Relaxed structures from a DFT study of the reaction N-MoF5* + NH3 → N-MoF4(NH2)* + HF (co-reactant's ligand exchange; following N-H* + MoF6 → N-MoF5* + HF; the grafted Mo is bonded to one N of the surface; one surface proton has also moved) on β-Si3N4(0001) with 6.0 NH2 and 6.0 NH per nm²

They can include metastable forms and reference structures, such as a clean host or a free molecule. Learned potentials proposed many of the starting structures, and made any amorphous part.

A slab (F5H47MoN70Si45), relaxed in r2SCAN+rVV10 with the first 60 atoms held:
168
Lattice="13.1581 0 0 -6.5791 11.3953 0 0 0 25" pbc="T T F"
H 10.907 0.976 6
H 6.859 1.361 6
H 1.971 1.461 6
H 4.328 4.775 6
H 0.28 5.159 6
H 8.55 5.26 6
H -2.251 8.573 6
H 6.859 8.958 6
H 1.971 9.058 6
H 4.546 1.866 6.36
H -0.657 2.727 6.36
H 9.268 3.005 6.359
H -2.033 5.664 6.36
H 5.922 6.525 6.36
H 2.69 6.803 6.359
H 4.546 9.463 6.36
H -0.657 10.323 6.36
H -3.89 10.602 6.359
N 8.772 0 7.197
Si 10.487 0.212 7.197
Si 7.731 1.378 7.197
Si 1.52 2.207 7.197
N -0.203 2.392 7.197
N 4.609 2.426 7.197
N 8.752 2.779 7.197
N 2.193 3.798 7.197
Si 3.908 4.011 7.197
Si 1.152 5.177 7.197
Si 8.099 6.006 7.197
N -1.97 6.225 7.197
N 6.376 6.19 7.197
N 2.173 6.577 7.197
N -4.386 7.597 7.197
Si -2.672 7.809 7.197
Si 7.731 8.975 7.197
Si 1.52 9.804 7.197
N -0.203 9.989 7.197
N 4.609 10.023 7.197
N -4.406 10.375 7.197
N 4.386 0 8.649
N 10.985 1.02 8.649
N 1.97 1.372 8.649
N 6.782 1.406 8.649
Si 5.059 1.591 8.649
Si -1.152 2.42 8.649
Si 9.251 3.586 8.649
N -2.193 3.798 8.649
N 4.406 4.818 8.649
N 0.203 5.205 8.649
N 8.549 5.171 8.649
Si -1.52 5.39 8.649
Si 5.427 6.218 8.649
Si 2.672 7.384 8.649
N 4.386 7.597 8.649
N -2.173 8.617 8.649
N 1.97 8.969 8.649
N 6.782 9.003 8.649
Si 5.059 9.188 8.649
Si -1.152 10.017 8.649
Si -3.908 11.183 8.649
Si 10.495 0.201 10.106
Si 7.74 1.392 10.105
Si 1.504 2.207 10.1
N -0.22 2.397 10.095
N 4.622 2.419 10.098
N 8.762 2.791 10.095
N 2.189 3.801 10.124
Si 3.911 4 10.102
Si 1.152 5.18 10.098
Si 8.089 6.007 10.104
N -1.962 6.214 10.091
N 6.361 6.184 10.094
N 2.185 6.582 10.102
N -4.386 7.597 10.119
Si -2.669 7.801 10.103
Si 7.739 8.988 10.11
Si 1.499 9.81 10.097
N -0.22 9.987 10.097
N 4.614 10.007 10.098
N -4.397 10.391 10.092
N 2.193 11.391 10.129
N 1.963 1.386 11.55
Si 2.708 7.433 11.503
N 4.391 0.006 11.641
N 10.988 1.001 11.559
N 6.802 1.421 11.558
Si 5.086 1.588 11.558
Si -1.169 2.407 11.556
Si 9.239 3.604 11.561
N 10.962 3.799 11.646
N 4.38 4.822 11.559
N 0.208 5.235 11.555
N 8.525 5.176 11.557
Si -1.528 5.391 11.557
Si 5.427 6.203 11.556
N 4.399 7.599 11.633
N -2.168 8.599 11.555
N 1.936 8.959 11.562
N 6.808 9.019 11.566
Si 5.099 9.196 11.562
Si -1.172 10.004 11.558
Si -3.908 11.203 11.552
N -0.144 2.436 12.923
N 4.593 2.46 12.942
N 8.752 2.731 12.944
N 6.415 6.22 12.942
N -2.031 6.255 12.937
N -0.161 10.016 12.936
N 4.555 10.047 12.93
N -4.408 10.347 12.928
Si 10.49 0.227 13.038
Si 7.721 1.374 13.034
Si 1.546 2.199 13.02
Si 3.92 4.016 13.03
Si 1.088 5.076 13.019
Si 8.115 6.016 13.027
N 2.183 6.551 13
Si -2.693 7.835 13.029
Si 1.527 9.844 13.004
N 2.206 3.804 13.15
N 8.765 7.604 13.148
Si 7.732 8.983 13.059
N 8.778 0.009 13.157
H 9.497 2.696 13.64
H -2.479 5.634 13.615
H 3.033 6.321 13.557
H 1.72 7.254 13.596
H -3.687 10.35 13.647
H -0.523 10.65 13.647
H 4.223 1.831 13.654
H -0.528 3.011 13.669
H 6.03 6.835 13.656
H 4.439 9.428 13.727
N 10.923 1.124 14.439
N 6.745 1.271 14.446
N 2.103 1.404 14.438
N 4.278 4.95 14.412
N 0.132 5.133 14.423
N 8.684 5.201 14.433
H -0.613 5.818 14.445
N -2.263 8.725 14.435
N 1.915 8.958 14.452
N 6.895 9.018 14.531
H 1.78 0.466 14.626
H 11.909 1.288 14.584
H 8.372 4.248 14.562
H 5.196 5.304 14.623
H 6.121 2.029 14.671
H -1.294 8.866 14.675
H 6.183 9.694 14.752
F 4.231 7.882 14.934
H 3.668 4.942 15.215
H 6.868 8.221 15.159
H 10.519 0.719 15.277
H 7.224 0.929 15.268
H 2.099 1.968 15.276
H 0.653 5.142 15.29
H 8.499 5.745 15.269
H -2.818 8.517 15.254
F 2.172 6.659 15.951
Mo 2.703 8.487 15.95
F 3.482 10.195 16.162
N 6.563 6.747 16.716
H 6.444 5.759 16.918
H 5.644 7.169 16.858
F 1.343 8.854 17.156
F 3.9 8.022 17.413
H 7.139 7.106 17.471

A slab (F5H44MoN69Si45), relaxed in r2SCAN+rVV10 with the first 60 atoms held:
164
Lattice="13.1581 0 0 -6.5791 11.3953 0 0 0 25" pbc="T T F"
H 10.907 0.976 6
H 6.859 1.361 6
H 1.971 1.461 6
H 4.328 4.775 6
H 0.28 5.159 6
H 8.55 5.26 6
H -2.251 8.573 6
H 6.859 8.958 6
H 1.971 9.058 6
H 4.546 1.866 6.36
H -0.657 2.727 6.36
H 9.268 3.005 6.359
H -2.033 5.664 6.36
H 5.922 6.525 6.36
H 2.69 6.803 6.359
H 4.546 9.463 6.36
H -0.657 10.323 6.36
H -3.89 10.602 6.359
N 8.772 0 7.197
Si 10.487 0.212 7.197
Si 7.731 1.378 7.197
Si 1.52 2.207 7.197
N -0.203 2.392 7.197
N 4.609 2.426 7.197
N 8.752 2.779 7.197
N 2.193 3.798 7.197
Si 3.908 4.011 7.197
Si 1.152 5.177 7.197
Si 8.099 6.006 7.197
N -1.97 6.225 7.197
N 6.376 6.19 7.197
N 2.173 6.577 7.197
N -4.386 7.597 7.197
Si -2.672 7.809 7.197
Si 7.731 8.975 7.197
Si 1.52 9.804 7.197
N -0.203 9.989 7.197
N 4.609 10.023 7.197
N -4.406 10.375 7.197
N 4.386 0 8.649
N 10.985 1.02 8.649
N 1.97 1.372 8.649
N 6.782 1.406 8.649
Si 5.059 1.591 8.649
Si -1.152 2.42 8.649
Si 9.251 3.586 8.649
N -2.193 3.798 8.649
N 4.406 4.818 8.649
N 0.203 5.205 8.649
N 8.549 5.171 8.649
Si -1.52 5.39 8.649
Si 5.427 6.218 8.649
Si 2.672 7.384 8.649
N 4.386 7.597 8.649
N -2.173 8.617 8.649
N 1.97 8.969 8.649
N 6.782 9.003 8.649
Si 5.059 9.188 8.649
Si -1.152 10.017 8.649
Si -3.908 11.183 8.649
Si 10.494 0.202 10.107
Si 7.738 1.393 10.105
Si 1.504 2.205 10.103
N -0.219 2.397 10.098
N 4.619 2.418 10.098
N 8.762 2.792 10.095
N 2.19 3.798 10.126
Si 3.911 3.999 10.1
Si 1.154 5.178 10.1
Si 8.092 6.008 10.102
N -1.96 6.214 10.093
N 6.363 6.185 10.091
N 2.192 6.577 10.1
N -4.386 7.599 10.123
Si -2.667 7.802 10.105
Si 7.741 8.99 10.106
Si 1.499 9.813 10.087
N -0.221 9.991 10.094
N 4.616 10.007 10.101
N -4.399 10.395 10.098
N 2.193 11.394 10.12
Si 2.71 7.431 11.501
N 1.945 8.959 11.535
N 4.384 0.009 11.649
N 10.993 0.998 11.561
N 1.957 1.387 11.559
N 6.798 1.424 11.556
Si 5.084 1.591 11.563
Si -1.167 2.405 11.562
Si 9.242 3.602 11.562
N -2.194 3.798 11.648
N 4.385 4.822 11.554
N 0.213 5.236 11.56
N 8.539 5.179 11.553
Si -1.522 5.389 11.557
Si 5.435 6.2 11.555
N 4.405 7.597 11.644
N -2.17 8.603 11.555
N 6.805 9.02 11.562
Si 5.094 9.195 11.567
Si -1.172 10.01 11.556
Si -3.914 11.205 11.563
N -0.15 2.428 12.935
N 4.595 2.47 12.95
N 8.739 2.737 12.943
N 6.433 6.214 12.935
N -2.015 6.257 12.937
N -0.157 10.014 12.924
N 4.561 10.047 12.942
N -4.411 10.339 12.946
Si 10.481 0.227 13.037
Si 7.717 1.37 13.035
Si 1.542 2.21 13.028
Si 3.915 4.023 13.024
Si 1.093 5.102 13.031
Si 8.132 6.013 13.024
N 2.199 6.558 13
Si -2.673 7.837 13.035
Si 7.73 8.968 13.039
Si 1.531 9.842 12.974
N 8.776 0.009 13.117
N 2.202 3.815 13.153
N -4.378 7.605 13.167
H 3.055 6.29 13.54
H 9.475 2.713 13.648
H -2.435 5.629 13.625
H 6.101 6.908 13.607
H 1.795 7.292 13.621
H -3.666 10.315 13.642
H -0.51 10.638 13.649
H 4.234 1.841 13.666
H -0.55 2.977 13.692
H 4.35 9.445 13.734
N 2.111 1.416 14.441
N 4.275 5.016 14.376
N 8.699 5.193 14.427
N -2.237 8.723 14.441
N 1.958 8.928 14.361
N 6.755 8.857 14.443
N 10.878 1.098 14.463
N 6.769 1.239 14.457
N 0.164 5.179 14.454
H -0.548 5.894 14.51
H 1.801 0.473 14.621
H 8.374 4.255 14.609
H 5.225 5.294 14.566
H 11.853 1.219 14.696
H 6.157 1.986 14.742
H -1.263 8.851 14.681
H 6.073 9.543 14.721
H 7.239 0.809 15.246
H 3.73 4.925 15.222
H 10.36 0.773 15.274
H 2.106 1.971 15.285
H 0.704 5.154 15.311
H 8.725 5.743 15.274
H 7.171 8.424 15.253
H -2.759 8.478 15.272
F 4.121 8.866 15.923
F 2.426 6.851 16.069
Mo 2.232 8.74 16.097
F 2.11 10.626 16.314
F 0.41 8.49 16.498
F 2.532 8.771 17.983

A slab (F5H44MoN69Si45), relaxed in r2SCAN+rVV10 with the first 60 atoms held:
164
Lattice="13.1581 0 0 -6.5791 11.3953 0 0 0 25" pbc="T T F"
H 10.907 0.976 6
H 6.859 1.361 6
H 1.971 1.461 6
H 4.328 4.775 6
H 0.28 5.159 6
H 8.55 5.26 6
H -2.251 8.573 6
H 6.859 8.958 6
H 1.971 9.058 6
H 4.546 1.866 6.36
H -0.657 2.727 6.36
H 9.268 3.005 6.359
H -2.033 5.664 6.36
H 5.922 6.525 6.36
H 2.69 6.803 6.359
H 4.546 9.463 6.36
H -0.657 10.323 6.36
H -3.89 10.602 6.359
N 8.772 0 7.197
Si 10.487 0.212 7.197
Si 7.731 1.378 7.197
Si 1.52 2.207 7.197
N -0.203 2.392 7.197
N 4.609 2.426 7.197
N 8.752 2.779 7.197
N 2.193 3.798 7.197
Si 3.908 4.011 7.197
Si 1.152 5.177 7.197
Si 8.099 6.006 7.197
N -1.97 6.225 7.197
N 6.376 6.19 7.197
N 2.173 6.577 7.197
N -4.386 7.597 7.197
Si -2.672 7.809 7.197
Si 7.731 8.975 7.197
Si 1.52 9.804 7.197
N -0.203 9.989 7.197
N 4.609 10.023 7.197
N -4.406 10.375 7.197
N 4.386 0 8.649
N 10.985 1.02 8.649
N 1.97 1.372 8.649
N 6.782 1.406 8.649
Si 5.059 1.591 8.649
Si -1.152 2.42 8.649
Si 9.251 3.586 8.649
N -2.193 3.798 8.649
N 4.406 4.818 8.649
N 0.203 5.205 8.649
N 8.549 5.171 8.649
Si -1.52 5.39 8.649
Si 5.427 6.218 8.649
Si 2.672 7.384 8.649
N 4.386 7.597 8.649
N -2.173 8.617 8.649
N 1.97 8.969 8.649
N 6.782 9.003 8.649
Si 5.059 9.188 8.649
Si -1.152 10.017 8.649
Si -3.908 11.183 8.649
Si 10.495 0.201 10.107
Si 7.74 1.392 10.105
Si 1.503 2.207 10.101
N -0.221 2.397 10.096
N 4.622 2.419 10.097
N 8.761 2.793 10.096
N 2.189 3.8 10.123
Si 3.91 3.998 10.101
Si 1.153 5.18 10.098
Si 8.09 6.007 10.104
N -1.963 6.214 10.091
N 6.362 6.184 10.093
N 2.188 6.581 10.101
N -4.386 7.597 10.122
Si -2.668 7.802 10.104
Si 7.739 8.988 10.11
Si 1.5 9.809 10.096
N -0.22 9.986 10.095
N 4.617 10.007 10.099
N -4.398 10.391 10.092
N 2.193 11.391 10.127
Si 2.708 7.432 11.504
Si -3.906 11.206 11.55
N 4.392 0.007 11.639
N 10.988 1 11.56
N 1.962 1.387 11.55
N 6.802 1.422 11.558
Si 5.087 1.588 11.558
Si -1.17 2.407 11.558
Si 9.237 3.604 11.565
N 10.96 3.8 11.647
N 4.381 4.82 11.557
N 0.209 5.236 11.555
N 8.524 5.179 11.56
Si -1.526 5.391 11.555
Si 5.426 6.201 11.553
N 4.401 7.598 11.635
N -2.169 8.6 11.556
N 1.938 8.958 11.557
N 6.809 9.018 11.569
Si 5.099 9.196 11.565
Si -1.169 10.005 11.558
N -0.147 2.435 12.925
N 4.592 2.46 12.943
N 8.746 2.733 12.946
N 6.417 6.219 12.94
N -2.029 6.258 12.934
N -0.158 10.016 12.933
N 4.554 10.045 12.933
N -4.402 10.348 12.926
Si 10.487 0.226 13.04
Si 7.721 1.37 13.035
Si 1.544 2.201 13.021
Si 3.916 4.014 13.027
Si 1.089 5.084 13.021
Si 8.117 6.019 13.029
N 2.19 6.549 12.999
Si -2.688 7.839 13.033
Si 1.531 9.837 13.006
N 2.203 3.805 13.147
Si 7.739 8.987 13.057
N 8.777 0.007 13.151
N -4.392 7.605 13.164
H 9.489 2.698 13.644
H -2.463 5.629 13.613
H 3.043 6.307 13.551
H 6.005 6.823 13.648
H 1.749 7.264 13.607
H -3.683 10.356 13.647
H -0.517 10.65 13.646
H 4.224 1.831 13.655
H -0.53 3.011 13.671
H 4.421 9.427 13.73
N 10.916 1.118 14.443
N 6.746 1.262 14.447
N 2.104 1.406 14.437
N 4.273 4.963 14.401
N 0.135 5.14 14.427
N 8.681 5.2 14.432
N -2.254 8.725 14.437
N 1.926 8.932 14.428
H -0.595 5.839 14.459
N 6.909 9.084 14.538
H 1.783 0.468 14.627
H 11.9 1.289 14.596
H 8.372 4.257 14.612
H 5.21 5.247 14.631
H 6.124 2.019 14.684
H -1.285 8.873 14.675
H 6.204 9.785 14.7
F 4.276 7.96 15.049
H 6.752 8.295 15.143
H 3.676 4.93 15.214
H 10.503 0.719 15.279
H 7.223 0.906 15.265
H 2.1 1.969 15.277
H 0.663 5.14 15.291
H 8.713 5.749 15.28
H -2.812 8.544 15.259
F 2.22 6.648 15.944
Mo 2.663 8.5 15.975
F 3.317 10.263 16.188
F 1.192 8.791 17.069
F 3.752 8.161 17.514

A slab (F4H46MoN70Si45), relaxed in r2SCAN+rVV10 with the first 60 atoms held:
166
Lattice="13.1581 0 0 -6.5791 11.3953 0 0 0 25" pbc="T T F"
H 10.907 0.976 6
H 6.859 1.361 6
H 1.971 1.461 6
H 4.328 4.775 6
H 0.28 5.159 6
H 8.55 5.26 6
H -2.251 8.573 6
H 6.859 8.958 6
H 1.971 9.058 6
H 4.546 1.866 6.36
H -0.657 2.727 6.36
H 9.268 3.005 6.359
H -2.033 5.664 6.36
H 5.922 6.525 6.36
H 2.69 6.803 6.359
H 4.546 9.463 6.36
H -0.657 10.323 6.36
H -3.89 10.602 6.359
N 8.772 0 7.197
Si 10.487 0.212 7.197
Si 7.731 1.378 7.197
Si 1.52 2.207 7.197
N -0.203 2.392 7.197
N 4.609 2.426 7.197
N 8.752 2.779 7.197
N 2.193 3.798 7.197
Si 3.908 4.011 7.197
Si 1.152 5.177 7.197
Si 8.099 6.006 7.197
N -1.97 6.225 7.197
N 6.376 6.19 7.197
N 2.173 6.577 7.197
N -4.386 7.597 7.197
Si -2.672 7.809 7.197
Si 7.731 8.975 7.197
Si 1.52 9.804 7.197
N -0.203 9.989 7.197
N 4.609 10.023 7.197
N -4.406 10.375 7.197
N 4.386 0 8.649
N 10.985 1.02 8.649
N 1.97 1.372 8.649
N 6.782 1.406 8.649
Si 5.059 1.591 8.649
Si -1.152 2.42 8.649
Si 9.251 3.586 8.649
N -2.193 3.798 8.649
N 4.406 4.818 8.649
N 0.203 5.205 8.649
N 8.549 5.171 8.649
Si -1.52 5.39 8.649
Si 5.427 6.218 8.649
Si 2.672 7.384 8.649
N 4.386 7.597 8.649
N -2.173 8.617 8.649
N 1.97 8.969 8.649
N 6.782 9.003 8.649
Si 5.059 9.188 8.649
Si -1.152 10.017 8.649
Si -3.908 11.183 8.649
N 8.774 -0.001 10.123
Si 10.495 0.201 10.106
Si 7.737 1.392 10.107
Si 1.503 2.205 10.102
N -0.221 2.395 10.098
N 4.621 2.416 10.099
N 8.76 2.793 10.095
N 2.19 3.797 10.123
Si 3.912 3.997 10.101
Si 1.154 5.177 10.099
Si 8.09 6.009 10.102
N -1.962 6.216 10.091
N 6.362 6.185 10.091
N 2.189 6.578 10.098
N -4.389 7.6 10.122
Si -2.67 7.803 10.106
Si 7.738 8.991 10.106
Si 1.503 9.813 10.089
N -0.219 9.991 10.099
N 4.618 10.007 10.1
N -4.4 10.394 10.097
Si 2.709 7.432 11.499
N 1.962 8.969 11.536
N 4.382 0.006 11.65
N 10.991 0.998 11.562
N 1.955 1.386 11.557
N 6.8 1.411 11.559
Si 5.085 1.588 11.563
Si -1.168 2.406 11.562
Si 9.24 3.604 11.559
N 10.962 3.798 11.646
N 4.385 4.819 11.553
N 0.209 5.233 11.555
N 8.54 5.183 11.553
Si -1.523 5.388 11.553
Si 5.433 6.197 11.555
N 4.405 7.596 11.645
N -2.183 8.605 11.559
N 6.803 9.024 11.563
Si 5.091 9.195 11.567
Si -1.175 10.006 11.557
Si -3.915 11.205 11.56
N -0.149 2.433 12.933
N 4.583 2.467 12.942
N 8.732 2.741 12.937
N 6.434 6.212 12.932
N -2.018 6.255 12.933
N -0.151 9.982 12.92
N 4.553 10.046 12.944
N -4.418 10.34 12.945
Si 10.478 0.229 13.037
Si 7.718 1.374 13.046
Si 1.544 2.214 13.023
Si 3.913 4.026 13.029
Si 1.087 5.098 13.028
Si 8.131 6.013 13.025
N 2.194 6.551 12.988
Si -2.678 7.829 13.038
Si 7.723 8.969 13.042
Si 1.538 9.83 12.988
N 8.77 0.005 13.148
N 2.201 3.816 13.144
N -4.383 7.609 13.17
H 3.05 6.292 13.527
H -2.429 5.626 13.624
H 6.087 6.885 13.616
H 1.788 7.276 13.615
H 4.22 1.844 13.662
H 9.451 2.742 13.658
H -0.532 3.012 13.678
H 4.297 9.43 13.711
H -3.703 10.379 13.666
H -0.666 10.127 13.78
N 10.909 1.117 14.444
N 2.106 1.419 14.443
N 4.285 4.988 14.387
N 0.153 5.158 14.447
N 8.697 5.196 14.43
N 1.983 8.91 14.361
N 6.751 8.875 14.446
N 6.886 1.449 14.541
H -0.563 5.871 14.488
N -2.198 8.673 14.469
H 1.742 0.5 14.647
H 11.89 1.265 14.629
H 8.361 4.267 14.635
H 5.225 5.285 14.589
H 6.212 2.193 14.656
H 6.049 9.548 14.703
H -1.281 8.484 14.868
H 6.537 0.606 14.973
H 3.671 5.061 15.187
H -2.876 8.592 15.217
H 10.431 0.821 15.286
H 2.114 1.998 15.272
H 0.723 5.224 15.285
H 8.753 5.757 15.268
H 7.113 8.397 15.256
H 1.853 11.156 15.848
F 2.329 6.538 15.929
F 4.04 8.421 16.053
Mo 2.135 8.489 16.073
F 0.273 8.021 16.209
N 1.966 10.383 16.492
H 1.966 10.672 17.461
F 2.176 8.421 17.991
